Relaxed crystal structures

SrAl2Se4 (I-4), relaxed in r2SCAN+rVV10:
{"group": "I-4", "cell": {"a": 6.783, "c": 8.256}, "sites": [["Sr", "2a", 0, 0, 0], ["Al", "2b", 0, 0, 0.5], ["Al", "2c", 0, 0.5, 0.25], ["Se", "8g", 0.2778, 0.3091, 0.1589]]}

CaAl2Se4 (I422), relaxed in r2SCAN+rVV10:
{"group": "I422", "cell": {"a": 7.522, "c": 6.156}, "sites": [["Ca", "2a", 0, 0, 0], ["Al", "4c", 0, 0.5, 0], ["Se", "8j", 0.1723, 0.6723, 0.25]]}

SrAl2Se4 (Ama2), relaxed in r2SCAN+rVV10:
{"group": "Ama2", "cell": {"a": 10.821, "b": 10.728, "c": 6.417}, "sites": [["Sr", "4a", 0, 0, 0.024], ["Al", "4b", 0.25, 0.2793, 0.0273], ["Al", "4b", 0.25, 0.1479, 0.4441], ["Se", "8c", 0.0821, 0.2515, 0.2702], ["Se", "4b", 0.25, 0.0981, 0.8026], ["Se", "4b", 0.25, 0.4437, 0.7854]]}

BaAl2Se4 (Ama2), relaxed in r2SCAN+rVV10:
{"group": "Ama2", "cell": {"a": 11.247, "b": 11.026, "c": 6.46}, "sites": [["Ba", "4a", 0, 0, 0.024], ["Al", "4b", 0.25, 0.2817, 0.0311], ["Al", "4b", 0.25, 0.1488, 0.4451], ["Se", "8c", 0.0889, 0.2509, 0.2725], ["Se", "4b", 0.25, 0.1076, 0.8032], ["Se", "4b", 0.25, 0.4465, 0.7989]]}

CaAl2Se4 (Ama2), relaxed in r2SCAN+rVV10:
{"group": "Ama2", "cell": {"a": 10.484, "b": 10.488, "c": 6.372}, "sites": [["Ca", "4a", 0, 0, 0.024], ["Al", "4b", 0.25, 0.277, 0.024], ["Al", "4b", 0.25, 0.1465, 0.4438], ["Se", "8c", 0.0766, 0.2513, 0.2685], ["Se", "4b", 0.25, 0.0894, 0.803], ["Se", "4b", 0.25, 0.441, 0.7736]]}
